Relaxed structures: P41212 SiO2(100) on Cmc21 BaMgF4(010)

2 cells of SiO2(100) on 3 of BaMgF4(010), with [001] along [10-1]; the film is strained by +3.3% and +1.2% in the plane and −0.4% along its normal. The learned potential PET-MAD placed the film on the substrate, for up to three pairs of terminations. DFT then relaxed up to 6 Å on each side of the interface, with the rest of the substrate held and the rest of the film rigid, and the same atoms of each slab alone.

The interface (18 Ba, 72 F, 18 Mg, 64 O and 32 Si atoms), relaxed in r2SCAN+rVV10:
204
Lattice="4.1085 5.7646 0 -8.217 5.7646 0 0 0 53.76" pbc="T T F"
F -2.054 4.315 6.513
F 2.054 4.315 6.513
F -2.054 10.079 6.513
F -6.163 7.196 6.888
F -2.054 7.196 6.888
F 2.054 7.196 6.888
Ba -4.111 2.891 7.377
Ba -0.003 2.891 7.377
Ba -4.111 8.656 7.377
Mg -6.162 5.606 7.954
Mg -2.054 5.606 7.954
Mg 2.055 5.606 7.954
F -4.109 5.572 8.124
F 0 5.572 8.124
F -4.109 11.337 8.124
F -2.055 3.886 9.034
F 2.054 3.886 9.034
F -2.055 9.651 9.034
F -6.163 6.726 9.586
F -2.054 6.726 9.586
F 2.054 6.726 9.586
F 0.001 2.664 10.415
F -4.108 8.429 10.415
F 0.001 8.429 10.415
Mg -2.053 2.69 10.557
Mg -6.161 8.455 10.557
Mg -2.053 8.455 10.557
Ba -4.109 5.752 11.385
Ba 0 5.752 11.385
Ba -4.109 11.516 11.385
F -2.054 4.199 11.744
F 2.054 4.199 11.744
F -2.054 9.963 11.744
F -2.054 1.515 12.112
F -6.163 7.279 12.112
F -2.054 7.279 12.112
F -4.108 4.397 13.634
F 0 4.397 13.634
F -4.109 10.162 13.634
F 0 1.317 14.002
F -4.108 7.081 14.002
F 0 7.081 14.002
Ba -2.054 2.869 14.361
Ba -6.163 8.634 14.361
Ba -2.054 8.634 14.361
Mg -4.109 5.569 15.187
Mg 0 5.569 15.187
Mg -4.109 11.334 15.187
F -6.163 5.54 15.311
F -2.054 5.54 15.311
F 2.054 5.54 15.311
F -4.109 3.819 16.117
F 0 3.819 16.117
F -4.109 9.584 16.117
F 0 0.937 16.752
F -4.108 6.702 16.752
F 0 6.702 16.752
F -2.054 2.657 17.557
F -6.163 8.422 17.557
F -2.054 8.422 17.557
Mg 0 2.687 17.681
Mg -4.108 8.452 17.681
Mg 0 8.452 17.681
Ba -6.163 5.752 18.508
Ba -2.054 5.752 18.508
Ba 2.054 5.752 18.508
F -4.108 4.199 18.866
F 0 4.199 18.866
F -4.108 9.963 18.866
F 0 1.515 19.235
F -4.108 7.279 19.235
F 0 7.279 19.235
F -6.163 4.397 20.756
F -2.054 4.397 20.756
F 2.054 4.397 20.756
F -6.163 7.081 21.125
F -2.054 7.081 21.125
F 2.054 7.081 21.125
Ba 0.008 2.861 21.472
Ba -0.003 8.613 21.474
Ba -4.102 8.652 21.453
F -0.02 5.477 22.265
Mg -6.235 5.59 22.343
Mg -1.987 5.605 22.322
Mg 2.039 5.574 22.332
F -4.111 11.334 22.321
F -4.129 5.564 22.422
F 2.158 3.808 23.215
F -1.961 9.646 23.362
F -2.222 4.048 23.583
F -2.175 6.96 23.721
F 1.821 6.79 23.773
F -6.09 6.724 23.984
F -0.022 2.627 24.389
Mg 1.893 2.739 24.742
Mg -1.914 2.513 24.804
Mg -2.176 8.5 24.949
F -4.215 8.386 25.027
Ba -4.032 5.601 25.13
F -4.009 2.891 25.198
F -6.177 4.338 26.065
F 1.869 3.69 26.345
F -2.101 7.052 26.3
F -1.807 1.881 26.577
Ba -4.428 10.653 27.272
F -2.879 4.487 27.549
F -6.905 7.153 27.542
Ba -0.067 7.697 27.643
O 1.424 5.706 28.57
O -2.795 8.843 28.577
Si 1.416 2.022 29.012
Si -2.658 5.016 29.06
O 0.402 3.243 29.198
O -3.598 6.288 29.205
O -1.109 5.368 29.256
O -5.291 8.259 29.254
Si 0.468 4.853 29.47
Si -3.684 7.918 29.467
O -3.191 3.732 29.896
O -7.297 6.528 29.899
O 0.776 5.069 31.064
O -3.382 8.077 31.07
Si -3.379 3.178 31.428
Si -7.482 6.065 31.446
O -2.51 1.835 31.566
O -6.561 4.773 31.691
O 3.307 5.654 31.71
O -0.814 8.543 31.661
Si 1.748 6.026 31.926
Si -2.358 8.951 31.95
O -2.839 4.356 32.384
O -6.966 7.277 32.376
O 1.344 5.776 33.47
O -2.731 8.634 33.488
Si 1.414 2.008 33.907
Si -2.694 4.891 33.907
O 0.467 3.302 34.096
O -3.641 6.185 34.096
O -1.17 5.331 34.221
O -5.278 8.214 34.221
Si 0.374 4.884 34.407
Si -3.735 7.766 34.407
O -3.202 3.684 34.854
O -7.31 6.566 34.854
O 0.842 5.18 35.923
O -3.267 8.062 35.923
Si -3.331 3.159 36.374
Si -7.44 6.042 36.374
O -2.384 1.866 36.563
O -6.492 4.748 36.563
O 3.36 5.602 36.687
O -0.748 8.484 36.687
Si 1.818 6.049 36.874
Si -2.291 8.931 36.874
O -2.824 4.366 37.319
O -6.933 7.249 37.319
O 1.349 5.755 38.39
O -2.759 8.637 38.39
Si 1.414 2.008 38.84
Si -2.694 4.891 38.84
O 0.467 3.302 39.029
O -3.641 6.185 39.029
O -1.17 5.331 39.154
O -5.278 8.214 39.154
Si 0.374 4.884 39.339
Si -3.735 7.766 39.339
O -3.202 3.684 39.786
O -7.31 6.566 39.786
O 0.842 5.18 40.855
O -3.267 8.062 40.855
Si -3.331 3.159 41.306
Si -7.44 6.042 41.306
O -2.384 1.866 41.496
O -6.492 4.748 41.496
O 3.36 5.602 41.62
O -0.748 8.484 41.62
Si 1.818 6.049 41.806
Si -2.291 8.931 41.806
O -2.824 4.366 42.252
O -6.933 7.249 42.252
O 1.398 5.736 43.347
O -2.711 8.618 43.347
Si -2.665 4.852 43.781
Si -6.773 7.735 43.781
O 0.506 3.274 44.014
O -1.136 5.33 44.011
O -3.603 6.156 44.014
O -5.244 8.213 44.011
Si 0.371 4.852 44.247
Si -3.737 7.734 44.247
O -3.09 3.606 44.697
O -7.198 6.489 44.697
O 0.818 5.271 45.778
O -3.29 8.154 45.778
Si 1.984 6.234 46.223
Si -2.125 9.117 46.223
Si -3.233 3.401 46.337
Si -7.341 6.284 46.337
O 3.405 5.62 46.394
O -0.704 8.503 46.394
O -2.385 1.957 46.58
O -6.493 4.84 46.58
O 1.199 1.705 47.23
O -2.909 4.587 47.23

The strained slab of P41212 SiO2(100) alone (64 O and 32 Si atoms), relaxed in r2SCAN+rVV10:
96
Lattice="4.1085 5.7646 0 -8.217 5.7646 0 0 0 32" pbc="T T F"
O 1.529 5.934 6.736
O -2.591 8.832 6.74
O 0.461 3.419 7.346
O -3.639 6.306 7.345
O -1.106 5.409 7.405
O -5.218 8.291 7.409
Si 1.484 2.279 7.599
Si 0.549 5.11 7.556
Si -2.619 5.161 7.6
Si -3.564 7.998 7.559
O -3.174 3.767 8.075
O -7.282 6.648 8.076
O 0.738 5.167 9.208
O -3.365 8.045 9.21
Si -3.378 3.163 9.591
Si -7.487 6.044 9.591
O -2.436 1.887 9.792
O -6.545 4.768 9.79
O 3.312 5.642 9.866
O -0.795 8.523 9.868
Si 1.757 6.06 10.072
Si -2.35 8.942 10.074
O -2.855 4.399 10.51
O -6.963 7.279 10.51
O 1.358 5.785 11.617
O -2.75 8.669 11.619
Si 1.41 2.03 12.041
Si -2.698 4.912 12.041
O 0.463 3.324 12.23
O -3.645 6.206 12.23
O -1.174 5.353 12.356
O -5.282 8.235 12.356
Si 0.37 4.905 12.541
Si -3.739 7.788 12.541
O -3.206 3.705 12.988
O -7.314 6.588 12.988
O 0.838 5.201 14.057
O -3.271 8.083 14.057
Si -3.335 3.181 14.508
Si -7.444 6.063 14.508
O -2.388 1.887 14.697
O -6.496 4.77 14.697
O 3.356 5.623 14.821
O -0.752 8.505 14.821
Si 1.814 6.07 15.008
Si -2.295 8.953 15.008
O -2.828 4.388 15.454
O -6.937 7.27 15.454
O 1.345 5.776 16.524
O -2.763 8.659 16.524
Si 1.41 2.03 16.974
Si -2.698 4.912 16.974
O 0.463 3.324 17.163
O -3.645 6.206 17.163
O -1.174 5.353 17.288
O -5.282 8.235 17.288
Si 0.37 4.905 17.474
Si -3.739 7.788 17.474
O -3.206 3.705 17.921
O -7.314 6.588 17.921
O 0.838 5.201 18.989
O -3.271 8.083 18.989
Si -3.335 3.181 19.441
Si -7.444 6.063 19.441
O -2.388 1.887 19.63
O -6.496 4.77 19.63
O 3.356 5.623 19.754
O -0.752 8.505 19.754
Si 1.814 6.07 19.94
Si -2.295 8.953 19.94
O -2.828 4.388 20.386
O -6.937 7.27 20.386
O 1.394 5.757 21.482
O -2.715 8.64 21.482
Si -2.669 4.874 21.915
Si -6.777 7.756 21.915
O 0.502 3.295 22.148
O -1.139 5.352 22.145
O -3.607 6.178 22.148
O -5.248 8.234 22.145
Si 0.367 4.874 22.381
Si -3.741 7.756 22.381
O -3.094 3.628 22.832
O -7.202 6.51 22.832
O 0.814 5.293 23.912
O -3.294 8.175 23.912
Si 1.98 6.256 24.357
Si -2.129 9.138 24.357
Si -3.237 3.423 24.471
O 3.401 5.642 24.529
Si -7.345 6.305 24.471
O -0.707 8.524 24.529
O -2.389 1.979 24.714
O -6.497 4.861 24.714
O 1.195 1.726 25.365
O -2.913 4.609 25.365

The interface (18 Ba, 72 F, 18 Mg, 64 O and 32 Si atoms), relaxed in r2SCAN+rVV10:
204
Lattice="4.1085 5.7646 0 -8.217 5.7646 0 0 0 56" pbc="T T F"
F -2.054 4.315 6.892
F 2.054 4.315 6.892
F -2.054 10.079 6.892
F -6.163 7.196 7.268
F -2.054 7.196 7.268
F 2.054 7.196 7.268
Ba -4.111 2.891 7.756
Ba -0.003 2.891 7.756
Ba -4.111 8.656 7.756
Mg -6.162 5.606 8.333
Mg -2.054 5.606 8.333
Mg 2.055 5.606 8.333
F -4.109 5.572 8.504
F 0 5.572 8.504
F -4.109 11.337 8.504
F -2.055 3.886 9.414
F 2.054 3.886 9.414
F -2.055 9.651 9.414
F -6.163 6.726 9.965
F -2.054 6.726 9.965
F 2.054 6.726 9.965
F 0.001 2.664 10.794
F -4.108 8.429 10.794
F 0.001 8.429 10.794
Mg -2.053 2.69 10.937
Mg -6.161 8.455 10.937
Mg -2.053 8.455 10.937
Ba -4.109 5.752 11.765
Ba 0 5.752 11.765
Ba -4.109 11.516 11.765
F -2.054 4.199 12.123
F 2.054 4.199 12.123
F -2.054 9.963 12.123
F -2.054 1.515 12.491
F -6.163 7.279 12.491
F -2.054 7.279 12.491
F -4.108 4.397 14.013
F 0 4.397 14.013
F -4.109 10.162 14.013
F 0 1.317 14.382
F -4.108 7.081 14.382
F 0 7.081 14.382
Ba -2.054 2.869 14.74
Ba -6.163 8.634 14.74
Ba -2.054 8.634 14.74
Mg -4.109 5.569 15.566
Mg 0 5.569 15.566
Mg -4.109 11.334 15.566
F -6.163 5.54 15.69
F -2.054 5.54 15.69
F 2.054 5.54 15.69
F -4.109 3.819 16.496
F 0 3.819 16.496
F -4.109 9.584 16.496
F 0 0.937 17.131
F -4.108 6.702 17.131
F 0 6.702 17.131
F -2.054 2.657 17.937
F -6.163 8.422 17.937
F -2.054 8.422 17.937
Mg 0 2.687 18.061
Mg -4.108 8.452 18.061
Mg 0 8.452 18.061
Ba -6.163 5.752 18.887
Ba -2.054 5.752 18.887
Ba 2.054 5.752 18.887
F -4.108 4.199 19.246
F 0 4.199 19.246
F -4.108 9.963 19.246
F 0 1.515 19.614
F -4.108 7.279 19.614
F 0 7.279 19.614
F -6.163 4.397 21.136
F -2.054 4.397 21.136
F 2.054 4.397 21.136
F -6.163 7.081 21.504
F -2.054 7.081 21.504
F 2.054 7.081 21.504
Ba -4.103 8.64 21.839
Ba -4.089 2.883 21.864
Ba -0.002 2.86 21.903
F -4.083 5.541 22.742
Mg -6.094 5.588 22.693
Mg -2.073 5.592 22.739
Mg 2.078 5.585 22.676
F -4.063 11.379 22.803
F 0.005 5.557 22.893
F -2.051 3.839 23.629
F -2.102 9.589 23.633
F 2.214 3.893 23.691
F -6.013 6.794 24.223
F 2.077 6.822 24.163
F -2.082 6.72 24.424
F 0.082 2.769 24.968
F 0.022 8.416 25.08
Mg -1.978 2.791 25.269
F -4.022 8.448 25.325
Mg -6.104 8.495 25.305
Mg -1.99 8.534 25.262
Ba -8.14 5.753 25.663
Ba 0.153 5.818 25.846
F -6.021 4.353 26.308
F -1.972 4.406 26.334
F 2.083 4.334 26.358
Ba -4.077 5.889 26.468
F -1.781 1.475 26.64
F -6.222 7.233 26.762
F -2.044 7.505 27.117
O 0.121 7.726 27.961
O -4.108 10.676 28.194
Si -1.386 7.674 28.797
O -2.004 9.163 29.077
O 1.723 3.754 29.349
Si 2.86 4.914 29.308
O 2.11 6.331 29.309
O -2.56 6.567 29.268
Si 1.015 7.515 29.345
Si -2.988 10.37 29.405
O -2.361 3.063 29.921
O -6.224 5.872 29.874
O -0.37 7.299 30.161
O -4.231 10.287 30.482
Si 1.42 3.305 30.899
Si -2.618 6.244 30.882
O -0.1 2.841 31.163
Si -1.588 3.486 31.282
O -1.567 5.093 31.305
O -4.114 5.76 31.299
Si -5.617 6.343 31.314
O -5.728 7.949 31.329
O 1.675 4.671 31.72
O -2.397 7.607 31.703
O -6.391 5.873 32.644
O -2.282 3.011 32.656
Si 1.904 5.163 33.226
Si -2.205 8.045 33.226
O 0.957 6.457 33.415
O -3.151 9.339 33.415
O 3.428 5.604 33.54
O -0.68 8.486 33.54
Si 0.863 8.038 33.726
Si -3.245 10.921 33.726
O 1.396 3.956 34.173
O -2.712 6.838 34.173
O -2.777 2.569 35.242
O -6.886 5.452 35.242
Si 1.267 3.431 35.693
Si -2.842 6.314 35.693
O -1.894 5.02 35.882
O -6.003 7.903 35.882
O -0.258 2.991 36.006
O -4.367 5.874 36.006
Si -1.801 3.439 36.192
Si -5.91 6.321 36.192
O 1.774 4.638 36.638
O -2.335 7.521 36.638
O -2.27 3.145 37.709
O -6.378 6.027 37.709
Si 1.904 5.163 38.158
Si -2.205 8.045 38.158
O 0.957 6.457 38.347
O -3.151 9.339 38.347
O 3.428 5.604 38.473
O -0.68 8.486 38.473
Si 0.863 8.038 38.658
Si -3.245 10.921 38.658
O 1.396 3.956 39.105
O -2.712 6.838 39.105
O -2.777 2.569 40.174
O -6.886 5.452 40.174
Si 1.267 3.431 40.625
Si -2.842 6.314 40.625
O -1.894 5.02 40.815
O -6.003 7.903 40.815
O -0.258 2.991 40.939
O -4.367 5.874 40.939
Si -1.801 3.439 41.125
Si -5.91 6.321 41.125
O 1.774 4.638 41.571
O -2.335 7.521 41.571
O -2.237 3.199 42.666
O -6.346 6.082 42.666
Si 1.933 5.302 43.019
Si -2.175 8.185 43.019
O 0.916 6.533 43.139
O -3.192 9.415 43.139
O 3.45 5.747 43.282
O -0.658 8.63 43.282
Si -3.262 2.327 43.573
Si -7.371 5.21 43.573
O 1.514 4.19 44.146
O -2.595 7.072 44.146
Si 1.135 2.95 45.023
Si -2.973 5.832 45.023
O -2.898 2.495 45.116
O -7.007 5.377 45.116
O -0.343 2.718 45.404
O -1.819 4.848 45.36
O -4.451 5.601 45.404
O -5.928 7.73 45.36
Si -1.812 3.271 46.084
Si -5.92 6.153 46.084
O -1.887 3.261 47.594
O -5.995 6.143 47.594

The strained slab of P41212 SiO2(100) alone (64 O and 32 Si atoms), relaxed in r2SCAN+rVV10:
96
Lattice="4.1085 5.7646 0 -8.217 5.7646 0 0 0 34.56" pbc="T T F"
O 3.381 5.321 6.909
O -2.437 2.552 8.201
Si 3.724 5.316 8.382
O -6.931 4.904 8.737
O -4.401 4.018 9.209
O -0.469 0.96 9.273
Si 0.438 8.313 9.271
Si -1.353 2.256 9.443
O 3.012 4.23 9.412
Si -5.561 5.047 9.399
O -0.77 7.238 9.395
O -0.436 3.467 9.986
O -5.179 6.252 10.327
O -2.633 2.255 10.524
Si -1.074 6.744 10.927
Si -5.131 9.672 10.962
O -2.624 6.265 11.072
O -4.089 8.447 11.236
Si 0.114 3.993 11.409
O -0.052 5.597 11.38
Si -4.088 6.861 11.407
O 1.641 3.506 11.563
O 3.641 5.162 11.812
O -0.824 8.053 11.844
O -0.622 3.515 12.76
O -4.608 6.425 12.861
Si 3.649 5.624 13.349
Si -0.459 8.506 13.349
O -1.406 1.153 13.538
O -5.515 4.035 13.538
O -3.043 3.182 13.663
O -7.152 6.064 13.663
Si -1.5 2.735 13.848
Si -5.608 5.617 13.848
O 3.141 4.417 14.296
O -0.967 7.3 14.296
O -1.032 3.03 15.364
O -5.14 5.913 15.364
Si -1.096 6.775 15.816
Si -5.205 9.657 15.816
O -0.149 5.481 16.005
O -4.257 8.364 16.005
O 1.487 3.452 16.129
O -2.622 6.335 16.129
Si -0.056 3.9 16.315
Si -4.164 6.782 16.315
O 3.519 5.099 16.761
O -0.589 7.982 16.761
O -0.524 3.606 17.832
O -4.633 6.488 17.832
Si 3.649 5.624 18.281
Si -0.459 8.506 18.281
O -1.406 1.153 18.47
O -5.515 4.035 18.47
O -3.043 3.182 18.596
O -7.152 6.064 18.596
Si -1.5 2.735 18.781
Si -5.608 5.617 18.781
O 3.141 4.417 19.228
O -0.967 7.3 19.228
O -1.032 3.03 20.297
O -5.14 5.913 20.297
Si -1.096 6.775 20.748
Si -5.205 9.657 20.748
O -0.149 5.481 20.937
O -4.257 8.364 20.937
O 1.487 3.452 21.061
O -2.622 6.335 21.061
Si -0.056 3.9 21.248
Si -4.164 6.782 21.248
O 3.519 5.099 21.694
O -0.589 7.982 21.694
O -0.492 3.66 22.789
O -4.601 6.543 22.789
Si 3.679 5.763 23.142
Si -0.43 8.646 23.142
O -1.447 1.229 23.262
O -5.555 4.111 23.262
O -3.021 3.326 23.405
O -7.13 6.208 23.405
Si -1.517 2.788 23.696
Si -5.625 5.67 23.696
O 3.259 4.651 24.269
O -0.85 7.534 24.269
Si -1.228 6.293 25.146
Si -5.336 9.176 25.146
O -1.153 2.956 25.239
O -5.261 5.838 25.239
O 1.402 3.179 25.526
O -0.074 5.309 25.483
O -2.706 6.062 25.526
O -4.182 8.191 25.483
Si -0.066 3.732 26.207
Si -4.175 6.614 26.207
O -0.142 3.722 27.717
O -4.25 6.604 27.717
